Relaxed structures: P-3m1 Ba3MgNb2O9(10-12) on R3m MoS2(0001)

1 cell of Ba3MgNb2O9(10-12) on 8 of MoS2(0001), with [1-210] along [10-10]; the film is strained by +3.9% and −4.5% in the plane and +0.3% along its normal. The learned potential PET-MAD placed the film on the substrate, for up to three pairs of terminations. DFT then relaxed up to 6 Å on each side of the interface, with the rest of the substrate held and the rest of the film rigid, and the same atoms of each slab alone.

The interface (21 Ba, 7 Mg, 32 Mo, 14 Nb, 63 O and 64 S atoms), relaxed in r2SCAN+rVV10:
201
Lattice="0 5.5037 0 -12.7102 0 0 0 0 57.6" pbc="T T F"
S -11.123 0.926 6.909
S -7.946 0.926 6.909
S -4.768 0.926 6.909
S -1.591 0.926 6.909
S -9.535 3.678 6.909
S -6.357 3.678 6.909
S -3.18 3.678 6.909
S -0.002 3.678 6.909
Mo -9.535 0.008 8.464
Mo -6.358 0.008 8.464
Mo -3.18 0.008 8.464
Mo -0.003 0.008 8.464
Mo -11.124 2.76 8.464
Mo -7.946 2.76 8.464
Mo -4.769 2.76 8.464
Mo -1.591 2.76 8.464
S -11.123 0.927 10.017
S -7.946 0.927 10.017
S -4.768 0.927 10.017
S -1.591 0.927 10.017
S -9.535 3.679 10.017
S -6.357 3.679 10.017
S -3.179 3.679 10.017
S -0.002 3.679 10.017
S -9.533 0 13.052
S -6.355 0 13.052
S -3.178 0 13.052
S 0 0 13.052
S -11.121 2.752 13.052
S -7.944 2.752 13.052
S -4.766 2.752 13.052
S -1.589 2.752 13.052
Mo -9.533 1.835 14.607
Mo -6.355 1.835 14.607
Mo -3.178 1.835 14.607
Mo 0 1.835 14.607
Mo -11.121 4.586 14.607
Mo -7.944 4.586 14.607
Mo -4.766 4.586 14.607
Mo -1.589 4.586 14.607
S -9.533 0 16.162
S -6.355 0 16.162
S -3.178 0 16.162
S 0 0 16.162
S -11.121 2.752 16.162
S -7.944 2.752 16.162
S -4.766 2.752 16.162
S -1.589 2.752 16.162
S -9.533 1.835 19.255
S -6.355 1.835 19.255
S -3.178 1.835 19.255
S 0 1.835 19.255
S -11.121 4.586 19.255
S -7.944 4.586 19.255
S -4.766 4.586 19.255
S -1.589 4.586 19.255
Mo -11.121 0.917 20.809
Mo -7.944 0.917 20.809
Mo -4.766 0.917 20.809
Mo -1.589 0.917 20.809
Mo -9.533 3.669 20.809
Mo -6.355 3.669 20.809
Mo -3.178 3.669 20.809
Mo 0 3.669 20.809
S -9.533 1.835 22.364
S -6.355 1.835 22.364
S -3.178 1.835 22.364
S 0 1.835 22.364
S -11.121 4.586 22.364
S -7.944 4.586 22.364
S -4.766 4.586 22.364
S -1.589 4.586 22.364
S -11.175 0.902 25.449
S -7.982 0.886 25.369
S -4.769 0.896 25.408
S -9.586 3.645 25.404
S -6.366 3.629 25.382
S -3.184 3.651 25.449
S -1.609 0.909 25.476
S -0.041 3.658 25.476
Mo -7.973 2.725 26.928
Mo -6.389 5.47 26.917
Mo -11.146 2.738 26.996
Mo -4.796 2.727 26.972
Mo -1.619 2.741 27.036
Mo -9.556 5.48 26.955
Mo -3.212 5.484 26.998
Mo -0.026 5.487 27.029
S -7.952 0.895 28.458
S -4.843 0.882 28.511
S -9.531 3.646 28.505
S -6.4 3.647 28.503
S -11.116 0.901 28.556
S -1.632 0.894 28.579
S -0.008 3.647 28.587
S -3.241 3.661 28.558
O -8.175 2.162 30.91
O -8.151 5.002 30.87
O -3.867 2.031 31.025
Ba -6.144 0.833 31.914
O -10.398 3.594 32.023
Nb -8.438 3.598 31.962
O -1.823 3.658 32.034
Ba -10.214 0.844 32.085
Ba -1.856 0.823 32.135
O -5.873 3.624 32.203
Nb -3.934 3.425 32.259
Mg -12.49 3.596 32.321
O -3.832 5.155 33.276
O -12.412 2.139 33.531
O -8.262 2.243 33.618
O -12.366 5.007 33.582
O -8.295 4.961 33.609
O -3.848 2.392 33.764
Nb -12.426 0.842 34.957
Nb -8.106 0.844 35.047
O -6.184 0.836 34.956
Mg -3.919 0.817 34.99
O -1.666 0.838 35.016
O -10.352 0.855 35.033
Ba -6.093 3.595 34.992
Ba -10.251 3.598 35.051
Ba -1.835 3.612 35.05
O -8.212 2.207 36.411
O -8.2 4.979 36.414
O -12.416 2.213 36.455
O -3.908 2.225 36.494
O -12.412 4.966 36.451
O -3.91 4.957 36.493
Nb -3.983 3.591 37.825
Ba -10.271 0.841 37.897
Ba -6.077 0.838 37.905
Ba -1.818 0.841 37.899
O -10.425 3.59 37.906
Mg -8.174 3.592 37.9
O -5.922 3.597 37.89
O -1.817 3.594 37.901
Nb -12.364 3.593 37.974
O -12.431 2.227 39.307
O -3.933 2.214 39.344
O -12.443 4.959 39.304
O -3.937 4.965 39.347
O -8.141 2.206 39.386
O -8.139 4.977 39.386
Nb -8.214 0.84 40.718
Mg -12.405 0.84 40.792
O -10.152 0.845 40.783
O -6.048 0.842 40.793
O -1.945 0.839 40.799
Ba -10.308 3.59 40.798
Ba -6.048 3.593 40.792
Ba -1.791 3.592 40.789
Nb -3.884 0.841 40.866
O -8.167 2.213 42.24
O -3.964 2.207 42.196
O -8.164 4.966 42.236
O -3.952 4.979 42.199
O -12.37 2.225 42.279
O -12.371 4.957 42.278
Nb -12.444 3.591 43.61
Ba -10.279 0.841 43.684
Ba -6.022 0.841 43.681
Ba -1.828 0.838 43.69
O -10.279 3.594 43.686
O -6.176 3.59 43.691
Mg -3.925 3.592 43.685
O -1.673 3.597 43.675
Nb -8.115 3.593 43.759
O -12.394 2.214 45.129
O -8.182 2.227 45.092
O -12.398 4.965 45.132
O -8.194 4.959 45.089
O -3.892 2.206 45.171
O -3.89 4.977 45.171
Nb -4.007 0.839 46.55
O -1.743 0.857 46.541
Ba -10.257 3.606 46.531
Ba -1.864 3.597 46.536
Nb -12.394 0.842 46.618
O -10.432 0.832 46.563
Mg -8.165 0.815 46.599
O -5.925 0.832 46.614
Ba -6.001 3.593 46.617
O -8.27 2.362 47.862
O -12.399 2.148 48.031
O -3.831 2.234 47.987
O -12.45 5.03 48.01
O -3.791 4.958 47.981
O -8.262 5.134 48.304
Mg -12.331 3.6 49.233
Ba -10.213 0.832 49.391
Nb -8.151 3.419 49.354
O -6.229 3.617 49.422
Ba -1.919 0.841 49.461
O -1.675 3.593 49.589
O -10.312 3.667 49.58
Nb -3.653 3.592 49.682
Ba -5.939 0.841 49.845
O -8.236 2.06 50.622
O -3.889 2.167 50.742
O -3.913 5.014 50.74

The strained slab of P-3m1 Ba3MgNb2O9(10-12) alone (21 Ba, 7 Mg, 14 Nb and 63 O atoms), relaxed in r2SCAN+rVV10:
105
Lattice="0 5.5037 0 -12.7102 0 0 0 0 33.6" pbc="T T F"
O -8.231 4.993 6.848
O -8.243 2.156 6.861
O -3.901 2.038 6.991
Ba -6.215 0.828 7.821
Nb -8.495 3.581 7.917
O -10.468 3.578 8.014
O -1.847 3.661 8.023
Ba -10.232 0.829 8.14
Ba -1.92 0.813 8.217
Nb -3.981 3.4 8.249
O -5.915 3.605 8.186
Mg -12.528 3.588 8.368
O -3.881 5.118 9.301
O -12.464 2.134 9.565
O -8.31 2.222 9.613
O -8.341 4.948 9.614
O -12.408 5.009 9.597
O -3.875 2.353 9.746
Nb -12.464 0.831 10.983
O -10.398 0.844 11.048
O -6.219 0.827 10.971
Mg -3.98 0.8 11.003
O -1.713 0.821 11.033
Ba -6.136 3.585 10.979
Nb -8.137 0.83 11.05
Ba -10.277 3.585 11.064
Ba -1.89 3.598 11.069
O -8.257 2.195 12.423
O -8.245 4.967 12.426
O -12.461 2.201 12.466
O -3.953 2.213 12.505
O -3.955 4.945 12.505
O -12.457 4.954 12.463
Nb -4.028 3.579 13.836
Ba -10.316 0.828 13.908
Ba -6.122 0.826 13.917
Ba -1.863 0.829 13.911
O -10.47 3.578 13.918
Mg -8.219 3.58 13.911
O -5.967 3.585 13.902
O -1.863 3.582 13.912
Nb -12.409 3.58 13.985
O -12.476 2.215 15.318
O -12.488 4.946 15.315
O -8.186 2.193 15.397
O -3.978 2.202 15.355
O -8.184 4.965 15.398
O -3.982 4.953 15.358
Nb -8.259 0.827 16.729
Mg -12.45 0.828 16.803
O -10.197 0.833 16.794
O -6.093 0.83 16.805
O -1.99 0.826 16.81
Ba -10.353 3.578 16.809
Ba -6.094 3.581 16.803
Ba -1.836 3.58 16.8
Nb -3.929 0.828 16.878
O -4.009 2.195 18.208
O -8.209 4.954 18.248
O -3.997 4.967 18.211
O -12.415 2.213 18.29
O -8.212 2.201 18.251
O -12.417 4.945 18.29
Nb -12.49 3.579 19.621
Ba -10.324 0.829 19.696
Ba -6.067 0.828 19.693
Ba -1.873 0.826 19.702
O -10.324 3.582 19.697
O -6.221 3.578 19.703
Mg -3.97 3.58 19.696
O -1.718 3.585 19.687
Nb -8.16 3.58 19.77
O -12.439 2.202 21.14
O -8.227 2.215 21.103
O -8.239 4.946 21.1
O -12.443 4.953 21.143
O -3.937 2.193 21.182
O -3.935 4.965 21.183
Ba -10.302 3.594 22.542
Ba -1.909 3.584 22.547
Nb -12.439 0.829 22.629
O -10.477 0.82 22.575
Mg -8.21 0.802 22.61
O -5.971 0.82 22.626
Nb -4.052 0.827 22.561
O -1.788 0.845 22.553
Ba -6.046 3.581 22.628
O -8.315 2.349 23.873
O -12.445 2.135 24.043
O -3.876 2.221 23.998
O -3.836 4.946 23.992
O -12.495 5.017 24.021
O -8.307 5.121 24.315
Mg -12.376 3.588 25.244
Ba -10.258 0.819 25.402
Nb -8.196 3.407 25.365
O -6.275 3.605 25.433
Ba -1.964 0.829 25.473
O -1.72 3.581 25.6
O -10.357 3.655 25.592
Nb -3.698 3.579 25.694
Ba -5.984 0.828 25.857
O -8.281 2.048 26.633
O -3.934 2.155 26.753
O -3.958 5.002 26.751
